Relaxed structures: F-43m CdSe(110) on P4/nmm LaCuOSe(100)

4 cells of CdSe(110) on 3 of LaCuOSe(100), with [1-10] along [001]; the film is strained by +1.2% and −0.8% in the plane and +0.0% along its normal. The learned potential PET-MAD placed the film on the substrate, for up to three pairs of terminations. DFT then relaxed up to 6 Å on each side of the interface, with the rest of the substrate held and the rest of the film rigid, and the same atoms of each slab alone.

The interface (44 Cd, 27 Cu, 27 La, 27 O and 71 Se atoms), relaxed in r2SCAN+rVV10:
196
Lattice="0 8.7482 0 -12.1277 0 0 0 0 53.76" pbc="T T F"
Se -10.101 7.376 6.613
Se -6.059 7.376 6.613
Se -2.016 7.376 6.613
O -12.126 3.959 6.676
O -8.083 3.959 6.676
O -4.041 3.959 6.676
La -10.105 2.94 6.856
La -6.062 2.94 6.856
La -2.02 2.94 6.856
Cu -12.121 8.452 7.205
Cu -8.078 8.452 7.205
Cu -4.035 8.452 7.205
La -8.084 5.516 8.543
La -4.042 5.516 8.543
La 0.001 5.516 8.543
O -10.106 4.322 8.642
O -6.063 4.322 8.642
O -2.021 4.322 8.642
Se -12.123 1.455 8.849
Se -8.08 1.455 8.849
Se -4.037 1.455 8.849
Cu -10.1 8.581 8.8
Cu -6.057 8.581 8.8
Cu -2.015 8.581 8.8
O -8.084 4.395 10.691
O -4.042 4.395 10.691
O 0.001 4.395 10.691
La -10.106 3.161 10.771
La -6.063 3.161 10.771
La -2.021 3.161 10.771
Se -10.103 7.193 10.774
Se -6.061 7.193 10.774
Se -2.018 7.193 10.774
Cu -12.123 8.653 10.793
Cu -8.08 8.653 10.793
Cu -4.038 8.653 10.793
Cu -10.106 0 12.755
Cu -6.064 0 12.755
Cu -2.021 0 12.755
Se -8.085 1.47 12.755
Se -4.043 1.47 12.755
Se 0 1.47 12.755
O -10.106 4.374 12.755
O -6.064 4.374 12.755
O -2.021 4.374 12.755
La -8.085 5.61 12.755
La -4.043 5.61 12.755
La 0 5.61 12.755
Cu -8.085 0 14.776
Cu -4.043 0 14.776
Cu 0 0 14.776
La -10.106 3.139 14.776
La -6.064 3.139 14.776
La -2.021 3.139 14.776
O -8.085 4.374 14.776
O -4.043 4.374 14.776
O 0 4.374 14.776
Se -10.106 7.278 14.776
Se -6.064 7.278 14.776
Se -2.021 7.278 14.776
Cu -10.106 0 16.797
Cu -6.064 0 16.797
Cu -2.021 0 16.797
Se -8.085 1.47 16.797
Se -4.043 1.47 16.797
Se 0 1.47 16.797
O -10.106 4.374 16.797
O -6.064 4.374 16.797
O -2.021 4.374 16.797
La -8.085 5.61 16.797
La -4.043 5.61 16.797
La 0 5.61 16.797
La -10.105 3.136 18.786
La -6.057 3.14 18.805
La -2.027 3.148 18.82
O -8.078 4.382 18.834
O -4.045 4.387 18.843
O -0.004 4.379 18.83
Se -10.116 7.238 18.798
Se -2.022 7.234 18.755
Se -6.054 7.251 18.829
Cu -8.088 8.687 18.757
Cu -4.033 8.732 18.838
Cu -0.013 8.727 18.829
Cu -10.081 0.015 20.692
Cu -2.052 8.683 20.691
Se -8.044 1.452 20.76
Se -4.032 1.541 20.808
Se -0.01 1.573 20.756
O -10.096 4.326 20.838
Cu -6.012 8.662 20.828
O -6.067 4.322 20.882
O -2.028 4.331 20.906
La -12.124 5.521 20.94
La -8.081 5.55 20.925
La -4.05 5.531 20.961
Cu -12.115 8.496 22.229
Cu -4.005 8.47 22.375
Cu -8.045 8.552 22.529
La -10.082 3.026 22.73
O -8.096 4.08 22.735
Se -1.957 7.304 22.732
La -6.111 3.06 22.812
Se -10.126 7.353 22.804
O -12.047 4.107 22.894
O -4.129 4.118 22.911
La -2.014 3.235 22.96
Se -6.012 7.384 23.045
Cd -4.004 7.49 25.044
Se -8.401 1.295 25.157
Se -2.683 1.155 25.302
Cd -9.711 7.657 25.44
Se -2.447 5.35 25.455
Se -8.222 5.493 25.473
Cd -3.754 3.326 26.27
Cd -9.478 3.449 26.306
Cd -1.041 1.038 27.378
Se -11.506 7.729 27.412
Se -5.37 7.727 27.443
Cd -7.014 1.012 27.45
Cd -0.917 5.577 27.538
Se -11.667 3.27 27.637
Cd -6.993 5.697 27.739
Se -5.732 3.318 27.862
Se -8.54 1.092 29.664
Se -2.438 1.122 29.671
Se -2.477 5.533 29.715
Cd -10.132 7.722 29.693
Cd -4 7.722 29.714
Cd -10.058 3.26 29.772
Cd -3.919 3.307 29.815
Se -8.646 5.52 29.792
Cd -7.043 1.132 31.883
Cd -0.979 1.132 31.883
Se -11.608 3.319 31.882
Se -5.545 3.319 31.882
Cd -7.043 5.506 31.883
Cd -0.979 5.506 31.883
Se -11.608 7.693 31.882
Se -5.545 7.693 31.882
Se -8.576 1.132 34.043
Se -2.513 1.132 34.043
Cd -10.075 3.319 34.043
Cd -4.011 3.319 34.043
Se -8.576 5.506 34.043
Se -2.513 5.506 34.043
Cd -10.075 7.693 34.043
Cd -4.011 7.693 34.043
Cd -7.043 1.132 36.204
Cd -0.979 1.132 36.204
Se -11.608 3.319 36.203
Se -5.545 3.319 36.203
Cd -7.043 5.506 36.204
Cd -0.979 5.506 36.204
Se -11.608 7.693 36.203
Se -5.545 7.693 36.203
Se -8.576 1.132 38.363
Se -2.513 1.132 38.363
Cd -10.075 3.319 38.364
Cd -4.011 3.319 38.364
Se -8.576 5.506 38.363
Se -2.513 5.506 38.363
Cd -10.075 7.693 38.364
Cd -4.011 7.693 38.364
Cd -7.043 1.132 40.524
Cd -0.979 1.132 40.524
Se -11.608 3.319 40.524
Se -5.545 3.319 40.524
Cd -7.043 5.506 40.524
Cd -0.979 5.506 40.524
Se -11.608 7.693 40.524
Se -5.545 7.693 40.524
Cd -10.037 3.33 42.632
Cd -3.974 3.33 42.632
Cd -10.037 7.705 42.632
Cd -3.974 7.705 42.632
Se -8.534 1.144 42.712
Se -2.47 1.144 42.712
Se -8.534 5.518 42.712
Se -2.47 5.518 42.712
Se -11.597 3.34 44.785
Se -5.533 3.34 44.785
Se -11.597 7.714 44.785
Se -5.533 7.714 44.785
Cd -7.032 1.153 44.948
Cd -0.968 1.153 44.948
Cd -7.032 5.527 44.948
Cd -0.968 5.527 44.948
Cd -9.601 3.342 46.452
Cd -3.537 3.342 46.452
Cd -9.601 7.716 46.452
Cd -3.537 7.716 46.452
Se -8.413 1.154 47.171
Se -2.349 1.154 47.171
Se -8.413 5.528 47.171
Se -2.349 5.528 47.171

The strained slab of F-43m CdSe(110) alone (44 Cd and 44 Se atoms), relaxed in r2SCAN+rVV10:
88
Lattice="0 8.7482 0 -12.1277 0 0 0 0 35.84" pbc="T T F"
Se -8.423 1.139 6.954
Se -2.357 1.139 6.954
Se -8.425 5.512 6.954
Se -2.359 5.513 6.955
Cd -9.609 3.325 7.674
Cd -3.543 3.326 7.673
Cd -9.608 7.701 7.674
Cd -3.542 7.701 7.674
Cd -7.037 1.138 9.175
Cd -0.972 1.135 9.176
Cd -7.033 5.511 9.17
Cd -0.971 5.511 9.175
Se -11.601 3.322 9.341
Se -5.537 3.324 9.339
Se -11.6 7.697 9.341
Se -5.537 7.7 9.339
Se -8.541 1.128 11.407
Se -2.478 1.128 11.408
Se -8.538 5.502 11.405
Se -2.477 5.502 11.407
Cd -10.041 3.316 11.491
Cd -3.978 3.316 11.492
Cd -10.041 7.688 11.492
Cd -3.978 7.689 11.491
Cd -7.051 1.117 13.598
Cd -0.987 1.117 13.598
Se -11.617 3.304 13.598
Se -5.553 3.304 13.598
Cd -7.051 5.491 13.598
Cd -0.987 5.491 13.598
Se -11.617 7.678 13.598
Se -5.553 7.678 13.598
Se -8.585 1.117 15.758
Se -2.521 1.117 15.758
Cd -10.083 3.304 15.759
Cd -4.019 3.304 15.759
Se -8.585 5.491 15.758
Se -2.521 5.491 15.758
Cd -10.083 7.678 15.759
Cd -4.019 7.678 15.759
Cd -7.051 1.117 17.919
Cd -0.987 1.117 17.919
Se -11.617 3.304 17.918
Se -5.553 3.304 17.918
Cd -7.051 5.491 17.919
Cd -0.987 5.491 17.919
Se -11.617 7.678 17.918
Se -5.553 7.678 17.918
Se -8.585 1.117 20.079
Se -2.521 1.117 20.079
Cd -10.083 3.304 20.079
Cd -4.019 3.304 20.079
Se -8.585 5.491 20.079
Se -2.521 5.491 20.079
Cd -10.083 7.678 20.079
Cd -4.019 7.678 20.079
Cd -7.051 1.117 22.24
Cd -0.987 1.117 22.24
Se -11.617 3.304 22.239
Se -5.553 3.304 22.239
Cd -7.051 5.491 22.24
Cd -0.987 5.491 22.24
Se -11.617 7.678 22.239
Se -5.553 7.678 22.239
Cd -10.046 3.315 24.347
Cd -3.982 3.315 24.347
Cd -10.046 7.689 24.347
Cd -3.982 7.689 24.347
Se -8.542 1.128 24.427
Se -2.478 1.128 24.427
Se -8.542 5.502 24.427
Se -2.478 5.502 24.427
Se -11.605 3.324 26.501
Se -5.541 3.324 26.501
Se -11.605 7.698 26.501
Se -5.541 7.698 26.501
Cd -7.04 1.137 26.663
Cd -0.976 1.137 26.663
Cd -7.04 5.511 26.663
Cd -0.976 5.511 26.663
Cd -9.609 3.326 28.167
Cd -3.545 3.326 28.167
Cd -9.609 7.7 28.167
Cd -3.545 7.7 28.167
Se -8.421 1.138 28.887
Se -2.357 1.138 28.887
Se -8.421 5.512 28.887
Se -2.357 5.512 28.887
